Relaxed structures: C2/m Al2O3(100) on Fd-3m Si(110)

4 cells of Al2O3(100) on 3 of Si(110), with [001] along [001]; the film is strained by −0.8% and −3.2% in the plane and +2.3% along its normal. The learned potential PET-MAD placed the film on the substrate, for up to three pairs of terminations. DFT then relaxed up to 6 Å on each side of the interface, with the rest of the substrate held and the rest of the film rigid, and the same atoms of each slab alone.

The interface (64 Al, 6 H, 96 O and 72 Si atoms), relaxed in r2SCAN+rVV10:
238
Lattice="0 5.431 0 -11.5209 0 0 0 0 60.48" pbc="T T F"
H -11.513 2.223 6.841
H -7.673 2.223 6.841
H -3.832 2.223 6.841
H -9.589 4.58 6.841
H -5.749 4.58 6.841
H -1.909 4.58 6.841
Si -9.593 0.02 8.057
Si -5.753 0.02 8.057
Si -1.913 0.02 8.057
Si -11.513 1.355 8.058
Si -7.672 1.355 8.058
Si -3.832 1.355 8.058
Si -11.515 2.723 9.957
Si -7.675 2.723 9.957
Si -3.834 2.723 9.957
Si -9.594 4.077 9.956
Si -5.754 4.077 9.956
Si -1.914 4.077 9.956
Si -9.599 0.004 11.871
Si -5.758 0.004 11.871
Si -1.918 0.004 11.871
Si -11.517 1.359 11.87
Si -7.677 1.359 11.87
Si -3.836 1.359 11.87
Si -7.681 2.716 13.784
Si -3.84 2.716 13.784
Si 0 2.716 13.784
Si -9.601 4.073 13.784
Si -5.76 4.073 13.784
Si -1.92 4.073 13.784
Si -9.601 0 15.704
Si -5.76 0 15.704
Si -1.92 0 15.704
Si -7.681 1.358 15.704
Si -3.84 1.358 15.704
Si 0 1.358 15.704
Si -7.681 2.716 17.624
Si -3.84 2.716 17.624
Si 0 2.716 17.624
Si -9.601 4.073 17.624
Si -5.76 4.073 17.624
Si -1.92 4.073 17.624
Si -9.601 0 19.544
Si -5.76 0 19.544
Si -1.92 0 19.544
Si -7.681 1.358 19.544
Si -3.84 1.358 19.544
Si 0 1.358 19.544
Si -7.681 2.716 21.465
Si -3.84 2.716 21.465
Si 0 2.716 21.465
Si -9.601 4.073 21.465
Si -5.76 4.073 21.465
Si -1.92 4.073 21.465
Si -9.601 0 23.385
Si -5.76 0 23.385
Si -1.92 0 23.385
Si -7.681 1.358 23.385
Si -3.84 1.358 23.385
Si 0 1.358 23.385
Si -7.683 2.706 25.314
Si -3.842 2.693 25.323
Si 0 2.706 25.314
Si -9.602 4.066 25.3
Si -5.761 4.061 25.307
Si -1.922 4.061 25.307
Si -9.602 0.043 27.214
Si -5.781 0.038 27.229
Si -1.905 0.038 27.229
Si -11.514 1.395 27.266
Si -7.692 1.397 27.266
Si -3.843 1.354 27.264
Si -9.603 3.703 28.687
Si -5.801 3.691 28.696
Si -1.884 3.69 28.695
Si -3.843 2.585 29.283
Si -11.493 2.53 29.366
Si -7.712 2.53 29.368
O -9.587 0.633 32.135
O -6.683 0.635 32.163
O -3.826 0.638 32.188
O -0.968 0.635 32.164
O -9.587 3.062 32.179
O -6.677 3.061 32.209
O -3.825 3.055 32.232
O -0.974 3.06 32.21
Al -11.033 1.839 32.344
Al -8.139 1.84 32.342
Al -5.26 1.836 32.429
Al -2.391 1.836 32.43
Al -9.586 4.575 33.08
Al -6.701 4.575 33.102
Al -3.826 4.574 33.119
Al -0.95 4.575 33.103
O -11.023 4.594 34.106
O -8.149 4.594 34.105
O -5.267 4.595 34.129
O -2.384 4.595 34.129
O -11.029 1.822 34.199
O -8.144 1.822 34.198
O -5.263 1.821 34.25
O -2.388 1.821 34.251
Al -9.586 1.852 35.179
Al -6.719 1.853 35.205
Al -3.826 1.855 35.234
Al -0.933 1.853 35.207
Al -11.022 4.499 36.01
Al -8.15 4.499 36.01
Al -5.27 4.498 36.022
Al -2.382 4.498 36.022
O -9.586 3.345 36.051
O -6.713 3.35 36.063
O -3.826 3.354 36.078
O -0.939 3.35 36.064
O -9.586 0.395 36.187
O -6.712 0.392 36.196
O -3.826 0.389 36.206
O -0.94 0.392 36.197
O -11.026 4.677 37.972
O -8.146 4.677 37.972
O -5.266 4.677 37.972
O -2.386 4.677 37.972
Al -9.586 0.574 38.142
Al -6.706 0.574 38.142
Al -3.826 0.574 38.142
Al -0.945 0.574 38.142
O -11.026 1.727 38.122
O -8.146 1.727 38.122
O -5.266 1.727 38.122
O -2.385 1.727 38.122
Al -11.026 3.223 38.992
Al -8.146 3.223 38.992
Al -5.266 3.223 38.992
Al -2.385 3.223 38.992
O -9.585 0.442 40.019
O -6.705 0.442 40.019
O -3.825 0.442 40.019
O -0.945 0.442 40.019
O -9.586 3.261 39.986
O -6.706 3.261 39.986
O -3.826 3.261 39.986
O -0.945 3.261 39.986
Al -11.025 0.479 41.013
Al -8.145 0.479 41.013
Al -5.265 0.479 41.013
Al -2.385 0.479 41.013
O -11.026 1.976 41.884
O -8.145 1.976 41.884
O -5.265 1.976 41.884
O -2.385 1.976 41.884
Al -9.585 3.128 41.862
Al -6.705 3.128 41.862
Al -3.825 3.128 41.862
Al -0.945 3.128 41.862
O -11.025 4.456 42.032
O -8.145 4.456 42.032
O -5.265 4.456 42.032
O -2.385 4.456 42.032
O -9.586 3.297 43.803
O -6.706 3.297 43.803
O -3.826 3.297 43.803
O -0.946 3.297 43.803
O -9.586 0.347 43.952
O -6.706 0.347 43.952
O -3.826 0.347 43.952
O -0.945 0.347 43.952
Al -11.026 4.625 43.973
Al -8.146 4.625 43.973
Al -5.266 4.625 43.973
Al -2.385 4.625 43.973
Al -9.586 1.844 44.823
Al -6.706 1.844 44.823
Al -3.826 1.844 44.823
Al -0.945 1.844 44.823
O -11.026 1.881 45.816
O -8.146 1.881 45.816
O -5.266 1.881 45.816
O -2.385 1.881 45.816
O -11.025 4.493 45.85
O -8.145 4.493 45.85
O -5.265 4.493 45.85
O -2.385 4.493 45.85
Al -9.585 4.53 46.844
Al -6.705 4.53 46.844
Al -3.825 4.53 46.844
Al -0.945 4.53 46.844
O -9.585 0.596 47.714
O -6.705 0.596 47.714
O -3.825 0.596 47.714
O -0.945 0.596 47.714
Al -11.026 1.749 47.693
Al -8.145 1.749 47.693
Al -5.265 1.749 47.693
Al -2.385 1.749 47.693
O -9.585 3.077 47.863
O -6.705 3.077 47.863
O -3.825 3.077 47.863
O -0.945 3.077 47.863
O -11.026 1.93 49.626
O -8.146 1.93 49.626
O -5.265 1.93 49.626
O -2.385 1.93 49.626
Al -9.586 3.252 49.821
Al -6.705 3.252 49.821
Al -3.825 3.252 49.821
Al -0.945 3.252 49.821
O -11.026 4.397 49.75
O -8.146 4.397 49.75
O -5.265 4.397 49.75
O -2.385 4.397 49.75
Al -11.026 0.465 50.603
Al -8.146 0.465 50.603
Al -5.265 0.465 50.603
Al -2.385 0.465 50.603
O -9.585 0.495 51.582
O -6.705 0.495 51.582
O -3.825 0.495 51.582
O -0.945 0.495 51.582
O -9.584 3.16 51.721
O -6.704 3.16 51.721
O -3.824 3.16 51.721
O -0.944 3.16 51.721
Al -11.024 3.178 52.75
Al -8.144 3.178 52.75
Al -5.264 3.178 52.75
Al -2.384 3.178 52.75
Al -9.585 0.473 53.409
Al -6.705 0.473 53.409
Al -3.825 0.473 53.409
Al -0.945 0.473 53.409
O -11.026 4.701 53.638
O -8.146 4.701 53.638
O -5.266 4.701 53.638
O -2.385 4.701 53.638
O -11.025 1.668 53.662
O -8.145 1.668 53.662
O -5.265 1.668 53.662
O -2.385 1.668 53.662

The strained slab of C2/m Al2O3(100) alone (64 Al and 96 O atoms), relaxed in r2SCAN+rVV10:
160
Lattice="0 5.431 0 -11.5209 0 0 0 0 34.56" pbc="T T F"
O -9.586 0.65 6.532
O -6.706 0.65 6.532
O -3.825 0.65 6.532
O -0.945 0.65 6.532
O -9.586 3.053 6.556
O -6.705 3.053 6.556
O -3.826 3.053 6.556
O -0.945 3.053 6.556
Al -11.026 1.849 6.781
Al -8.146 1.849 6.781
Al -5.266 1.849 6.781
Al -2.385 1.849 6.781
Al -9.586 4.574 7.443
Al -6.705 4.574 7.443
Al -3.825 4.574 7.443
Al -0.945 4.574 7.443
O -11.026 4.593 8.469
O -8.145 4.593 8.469
O -5.265 4.593 8.469
O -2.385 4.593 8.469
O -11.026 1.826 8.606
O -8.146 1.826 8.606
O -5.266 1.826 8.606
O -2.385 1.826 8.606
Al -9.586 1.857 9.583
Al -6.706 1.857 9.583
Al -3.825 1.857 9.583
Al -0.945 1.857 9.583
O -9.586 3.356 10.431
O -6.706 3.356 10.431
O -3.826 3.356 10.431
O -0.945 3.356 10.431
Al -11.026 4.502 10.373
Al -8.146 4.502 10.373
Al -5.266 4.502 10.373
Al -2.385 4.502 10.373
O -9.586 0.392 10.562
O -6.706 0.392 10.562
O -3.826 0.392 10.562
O -0.945 0.392 10.562
O -11.026 4.676 12.335
O -8.146 4.676 12.335
O -5.266 4.676 12.335
O -2.385 4.676 12.335
Al -9.586 0.573 12.505
Al -6.705 0.573 12.505
Al -3.825 0.573 12.505
Al -0.945 0.573 12.505
O -11.026 1.726 12.485
O -8.146 1.726 12.485
O -5.265 1.726 12.485
O -2.385 1.726 12.485
Al -11.026 3.223 13.355
Al -8.146 3.223 13.355
Al -5.265 3.223 13.355
Al -2.385 3.223 13.355
O -9.586 3.26 14.349
O -6.706 3.26 14.349
O -3.825 3.26 14.349
O -0.945 3.26 14.349
O -9.585 0.441 14.382
O -6.705 0.441 14.382
O -3.825 0.441 14.382
O -0.944 0.441 14.382
Al -11.025 0.479 15.376
Al -8.145 0.479 15.376
Al -5.265 0.479 15.376
Al -2.385 0.479 15.376
O -11.025 1.975 16.247
O -8.145 1.975 16.247
O -5.265 1.975 16.247
O -2.385 1.975 16.247
Al -9.585 3.128 16.226
Al -6.705 3.128 16.226
Al -3.825 3.128 16.226
Al -0.945 3.128 16.226
O -11.025 4.456 16.395
O -8.145 4.456 16.395
O -5.265 4.456 16.395
O -2.384 4.456 16.395
O -9.586 3.297 18.166
O -6.706 3.297 18.166
O -3.825 3.297 18.166
O -0.945 3.297 18.166
O -9.586 0.346 18.315
O -6.705 0.346 18.315
O -3.825 0.346 18.315
O -0.945 0.346 18.315
Al -11.026 4.625 18.336
Al -8.146 4.625 18.336
Al -5.265 4.625 18.336
Al -2.385 4.625 18.336
Al -9.586 1.843 19.186
Al -6.706 1.843 19.186
Al -3.825 1.843 19.186
Al -0.945 1.843 19.186
O -11.026 1.88 20.179
O -8.146 1.88 20.179
O -5.266 1.88 20.179
O -2.385 1.88 20.179
O -11.025 4.492 20.213
O -8.145 4.492 20.213
O -5.265 4.492 20.213
O -2.385 4.492 20.213
Al -9.585 4.53 21.207
Al -6.705 4.53 21.207
Al -3.825 4.53 21.207
Al -0.944 4.53 21.207
O -9.585 0.595 22.077
O -6.705 0.595 22.077
O -3.825 0.595 22.077
O -0.945 0.595 22.077
Al -11.025 1.748 22.056
Al -8.145 1.748 22.056
Al -5.265 1.748 22.056
Al -2.385 1.748 22.056
O -9.585 3.076 22.226
O -6.705 3.076 22.226
O -3.825 3.076 22.226
O -0.944 3.076 22.226
O -11.025 1.929 23.989
O -8.145 1.929 23.989
O -5.265 1.929 23.989
O -2.385 1.929 23.989
O -11.025 4.397 24.113
O -8.145 4.397 24.113
O -5.265 4.397 24.113
O -2.385 4.397 24.113
Al -9.585 3.252 24.184
Al -6.705 3.252 24.184
Al -3.825 3.252 24.184
Al -0.945 3.252 24.184
Al -11.025 0.464 24.966
Al -8.145 0.464 24.966
Al -5.265 0.464 24.966
Al -2.385 0.464 24.966
O -9.585 0.495 25.945
O -6.705 0.495 25.945
O -3.825 0.495 25.945
O -0.945 0.495 25.945
O -9.584 3.159 26.084
O -6.704 3.159 26.084
O -3.823 3.159 26.084
O -0.943 3.159 26.084
Al -11.024 3.177 27.113
Al -8.144 3.177 27.113
Al -5.263 3.177 27.113
Al -2.383 3.177 27.113
Al -9.585 0.472 27.772
Al -6.705 0.472 27.772
Al -3.825 0.472 27.772
Al -0.944 0.472 27.772
O -11.025 1.667 28.025
O -8.145 1.667 28.025
O -5.265 1.667 28.025
O -2.385 1.667 28.025
O -11.026 4.7 28.001
O -8.146 4.7 28.001
O -5.265 4.7 28.001
O -2.385 4.7 28.001
